Relaxed structures from a DFT study of these cases:
- bis(ethylcyclopentadienyl)ruthenium adsorbed on a full inhibitor layer of trimethylamine (bound by NMe3 → C3H8N* + ½ H2; 3.2 per nm²) on bare Ru(0001)
- the reaction Ru(EtCp)2 → C14H17Ru* + H* (by C-H scission; Ru(EtCp)2 = bis(ethylcyclopentadienyl)ruthenium) at a full inhibitor layer of trimethylamine (bound by NMe3 → C3H8N* + ½ H2; 3.2 per nm²) on bare Ru(0001)
- bis(ethylcyclopentadienyl)ruthenium adsorbed on a full inhibitor layer of trimethylamine (bound by NMe3 → C3H8N* + ½ H2; 3.2 per nm²), less one molecule per cell, on bare Ru(0001)
- the reaction Ru(EtCp)2 → C14H17Ru* + H* (by C-H scission; Ru(EtCp)2 = bis(ethylcyclopentadienyl)ruthenium) at a full inhibitor layer of trimethylamine (bound by NMe3 → C3H8N* + ½ H2; 3.2 per nm²), less one molecule per cell, on bare Ru(0001)

They can include metastable forms and reference structures, such as a clean host or a free molecule. Learned potentials proposed many of the starting structures, and made any amorphous part.

A slab (C26H50N4Ru101), relaxed in r2SCAN+rVV10 with the first 50 atoms held:
181
Lattice="13.485 0 0 -6.7425 11.6784 0 0 0 27.5" pbc="T T F"
Ru 0 1.557 6
Ru 2.697 1.557 6
Ru 5.394 1.557 6
Ru 8.091 1.557 6
Ru 10.788 1.557 6
Ru -1.349 3.893 6
Ru 1.348 3.893 6
Ru 4.045 3.893 6
Ru 6.742 3.893 6
Ru 9.439 3.893 6
Ru -2.697 6.229 6
Ru 0 6.229 6
Ru 2.697 6.229 6
Ru 5.394 6.229 6
Ru 8.091 6.229 6
Ru -4.046 8.564 6
Ru -1.349 8.564 6
Ru 1.348 8.564 6
Ru 4.045 8.564 6
Ru 6.742 8.564 6
Ru -5.394 10.9 6
Ru -2.697 10.9 6
Ru 0 10.9 6
Ru 2.697 10.9 6
Ru 5.394 10.9 6
Ru 1.348 0.779 8.126
Ru 4.045 0.779 8.126
Ru 6.742 0.779 8.126
Ru 9.439 0.779 8.126
Ru 12.136 0.779 8.126
Ru 0 3.114 8.126
Ru 2.697 3.114 8.126
Ru 5.394 3.114 8.126
Ru 8.091 3.114 8.126
Ru 10.788 3.114 8.126
Ru -1.349 5.45 8.126
Ru 1.348 5.45 8.126
Ru 4.045 5.45 8.126
Ru 6.742 5.45 8.126
Ru 9.439 5.45 8.126
Ru -2.697 7.786 8.126
Ru 0 7.786 8.126
Ru 2.697 7.786 8.126
Ru 5.394 7.786 8.126
Ru 8.091 7.786 8.126
Ru -4.046 10.121 8.126
Ru -1.349 10.121 8.126
Ru 1.348 10.121 8.126
Ru 4.045 10.121 8.126
Ru 6.742 10.121 8.126
Ru 0.012 1.557 10.234
Ru 2.701 1.563 10.229
Ru 5.395 1.558 10.234
Ru 8.097 1.564 10.237
Ru 4.047 3.886 10.236
Ru 6.752 3.889 10.235
Ru 9.443 3.888 10.244
Ru -2.695 6.223 10.245
Ru 2.695 6.229 10.249
Ru 8.099 6.24 10.245
Ru 6.73 8.563 10.24
Ru -5.396 10.9 10.247
Ru 5.398 10.894 10.234
Ru 10.779 1.557 10.258
Ru -1.351 3.892 10.26
Ru 1.353 3.886 10.256
Ru 0.001 6.242 10.252
Ru 5.39 6.24 10.258
Ru -4.06 8.564 10.253
Ru -1.334 8.559 10.269
Ru 1.346 8.562 10.251
Ru 4.049 8.562 10.269
Ru -2.695 10.895 10.259
Ru -0.011 10.895 10.252
Ru 2.702 10.904 10.261
Ru 4.036 0.738 12.278
Ru 1.286 0.782 12.337
Ru 6.733 0.788 12.309
Ru 9.435 0.771 12.35
Ru 12.165 0.802 12.297
Ru 8.065 3.053 12.34
Ru 10.817 3.129 12.286
Ru -0.019 3.154 12.286
Ru 5.347 3.165 12.313
Ru -1.324 5.414 12.289
Ru 1.336 5.449 12.279
Ru 4.049 5.441 12.323
Ru 9.412 5.409 12.341
Ru 6.749 5.468 12.268
Ru -2.726 7.807 12.308
Ru 2.718 7.779 12.324
Ru 5.391 7.777 12.301
Ru 8.152 7.785 12.343
Ru -1.36 10.132 12.303
Ru 1.337 10.107 12.297
Ru 4.05 10.104 12.304
Ru -4.013 10.153 12.285
Ru 2.684 3.093 12.35
Ru 0.014 7.771 12.401
Ru 6.76 10.099 12.353
H 2.721 9.37 13.358
C 0.139 0.493 14.119
C 7.739 1.925 14.135
H 12.515 0.811 14.162
H 6.873 1.162 14.18
C 4.557 3.899 14.16
H 4.291 5.005 14.237
C 9.22 7.362 14.152
H -3.162 7.618 14.263
H 6.984 6.061 14.379
N 8.951 1.144 14.497
H 4.323 1.309 14.503
N 3.306 3.164 14.481
N 9.098 5.922 14.483
C -0.178 7.616 14.465
N 6.894 10.745 14.521
H 10.184 2.841 14.602
H -4.487 10.604 14.655
H 4.833 10.638 14.811
H 1.227 10.983 14.812
H 0.531 1.136 14.927
H 2.197 4.896 14.94
H -0.028 5.425 14.942
H 7.432 2.573 14.975
H 5.296 3.799 14.976
H -2.4 5.573 15.033
C 7.771 5.648 15.04
H 8.781 7.963 14.958
C 3.622 1.886 15.125
H -0.576 9.737 15.08
C 9.914 1.975 15.217
H 7.639 4.576 15.167
H 2.711 1.312 15.271
C -0.237 6.43 15.291
H 3.465 9.148 15.281
C -5.376 10.461 15.283
C 1.885 11.669 15.346
H 10.812 1.397 15.431
C 2.405 3.915 15.368
C -0.529 8.69 15.362
C 5.745 10.383 15.356
H 1.464 3.37 15.469
C 10.096 5.511 15.475
H 3.74 6.532 15.49
H 5.752 9.309 15.539
H 2.804 11.145 15.598
H -5.409 9.441 15.654
H 9.902 4.49 15.792
H 7.654 6.158 16.009
H 4.11 2.069 16.096
C 3.18 8.579 16.147
H -5.311 11.141 16.146
H 9.472 2.326 16.163
H 8.133 0.332 16.268
H -3.44 6.176 16.348
C 3.309 7.165 16.251
Ru 1.181 7.713 16.32
H 5.772 10.925 16.314
H 2.871 4.039 16.356
C -0.715 6.763 16.601
H -2.988 9.94 16.57
C -0.899 8.182 16.653
C 2.557 9.056 17.34
H -0.922 6.067 17.403
H -3.548 8.492 17.406
C 2.754 6.762 17.503
C -2.919 9.381 17.506
H 2.324 10.082 17.583
C -1.463 8.994 17.774
H 2.695 5.752 17.879
H -0.867 9.904 17.898
C 2.283 7.933 18.187
H -3.327 9.999 18.309
H -1.385 8.436 18.712
H 0.201 6.494 19.378
C 1.724 8.017 19.573
H 1.035 8.866 19.621
C 1.022 6.752 20.049
H 1.708 5.904 20.077
H 2.544 8.253 20.263
H 0.619 6.884 21.054

A slab (C12H32N4Ru100), relaxed in r2SCAN+rVV10 with the first 50 atoms held:
148
Lattice="13.485 0 0 -6.7425 11.6784 0 0 0 25" pbc="T T F"
Ru 0 1.557 6
Ru 2.697 1.557 6
Ru 5.394 1.557 6
Ru 8.091 1.557 6
Ru 10.788 1.557 6
Ru -1.349 3.893 6
Ru 1.348 3.893 6
Ru 4.045 3.893 6
Ru 6.742 3.893 6
Ru 9.439 3.893 6
Ru -2.697 6.229 6
Ru 0 6.229 6
Ru 2.697 6.229 6
Ru 5.394 6.229 6
Ru 8.091 6.229 6
Ru -4.046 8.564 6
Ru -1.349 8.564 6
Ru 1.348 8.564 6
Ru 4.045 8.564 6
Ru 6.742 8.564 6
Ru -5.394 10.9 6
Ru -2.697 10.9 6
Ru 0 10.9 6
Ru 2.697 10.9 6
Ru 5.394 10.9 6
Ru 1.348 0.779 8.126
Ru 4.045 0.779 8.126
Ru 6.742 0.779 8.126
Ru 9.439 0.779 8.126
Ru 12.136 0.779 8.126
Ru 0 3.114 8.126
Ru 2.697 3.114 8.126
Ru 5.394 3.114 8.126
Ru 8.091 3.114 8.126
Ru 10.788 3.114 8.126
Ru -1.349 5.45 8.126
Ru 1.348 5.45 8.126
Ru 4.045 5.45 8.126
Ru 6.742 5.45 8.126
Ru 9.439 5.45 8.126
Ru -2.697 7.786 8.126
Ru 0 7.786 8.126
Ru 2.697 7.786 8.126
Ru 5.394 7.786 8.126
Ru 8.091 7.786 8.126
Ru -4.046 10.121 8.126
Ru -1.349 10.121 8.126
Ru 1.348 10.121 8.126
Ru 4.045 10.121 8.126
Ru 6.742 10.121 8.126
Ru 0.011 1.556 10.239
Ru 2.697 1.562 10.234
Ru 5.391 1.558 10.235
Ru 8.097 1.562 10.24
Ru 4.047 3.886 10.237
Ru 6.751 3.888 10.238
Ru 9.442 3.886 10.249
Ru -2.694 6.227 10.241
Ru -4.059 8.565 10.246
Ru 6.734 8.559 10.247
Ru 5.391 10.891 10.24
Ru 10.776 1.557 10.261
Ru -1.352 3.891 10.253
Ru 1.35 3.885 10.25
Ru -0.001 6.236 10.254
Ru 2.695 6.234 10.255
Ru 5.393 6.239 10.26
Ru 8.096 6.235 10.253
Ru -1.337 8.567 10.258
Ru 1.347 8.559 10.264
Ru 4.048 8.564 10.252
Ru -5.397 10.899 10.252
Ru -2.698 10.895 10.253
Ru -0.008 10.895 10.256
Ru 2.702 10.899 10.254
Ru 4.03 0.739 12.281
Ru 6.721 0.79 12.306
Ru 12.161 0.8 12.299
Ru 2.678 3.1 12.35
Ru 10.818 3.126 12.286
Ru -0.023 3.161 12.29
Ru 5.337 3.175 12.326
Ru -1.315 5.431 12.289
Ru 4.052 5.448 12.323
Ru 9.446 5.414 12.341
Ru 1.314 5.477 12.29
Ru 6.754 5.47 12.276
Ru -2.709 7.818 12.311
Ru 0.023 7.786 12.312
Ru 2.705 7.8 12.31
Ru 5.387 7.777 12.301
Ru -1.35 10.125 12.306
Ru 1.345 10.078 12.293
Ru 4.029 10.088 12.29
Ru 6.751 10.096 12.346
Ru -4.013 10.159 12.289
Ru 1.28 0.774 12.355
Ru 9.433 0.755 12.357
Ru 8.063 3.056 12.355
Ru 8.157 7.761 12.364
C 0.091 0.448 14.127
C 7.714 1.89 14.134
C -4.146 7.377 14.132
H 12.48 0.802 14.173
H 6.829 1.149 14.177
C 4.525 3.969 14.154
H 4.283 5.085 14.24
H -3.065 7.757 14.212
N 8.911 1.086 14.503
N 3.261 3.257 14.485
N 9.394 5.938 14.494
N 6.803 10.692 14.512
H 4.259 1.4 14.575
H 7.296 5.846 14.632
H 10.143 2.772 14.652
H -4.588 10.532 14.72
H 4.719 10.599 14.722
H -2.009 5.92 14.806
H 1.097 10.968 14.775
H 0.505 1.068 14.94
H 2.156 5.011 14.852
H 8.883 7.95 14.948
H 7.414 2.552 14.965
H 5.27 3.859 14.963
C 3.555 1.995 15.173
C 8.179 5.55 15.216
H 2.638 1.428 15.311
C 9.864 1.902 15.256
C 2.357 4.052 15.335
C -2.922 5.641 15.339
C 5.612 10.331 15.294
C -5.498 10.372 15.311
C 1.817 11.588 15.318
H 8.172 4.472 15.368
H 10.758 1.321 15.477
H 1.412 3.519 15.45
H 5.6 9.253 15.458
H 2.71 10.995 15.512
H 10.6 4.577 15.564
H 7.931 9.337 15.636
H 4.021 2.2 16.149
H 9.407 2.243 16.199
H 8.138 6.065 16.188
H -5.463 11.021 16.199
H 8.115 0.234 16.269
H 2.817 4.223 16.318
H -2.987 6.214 16.275
H 5.61 10.862 16.258
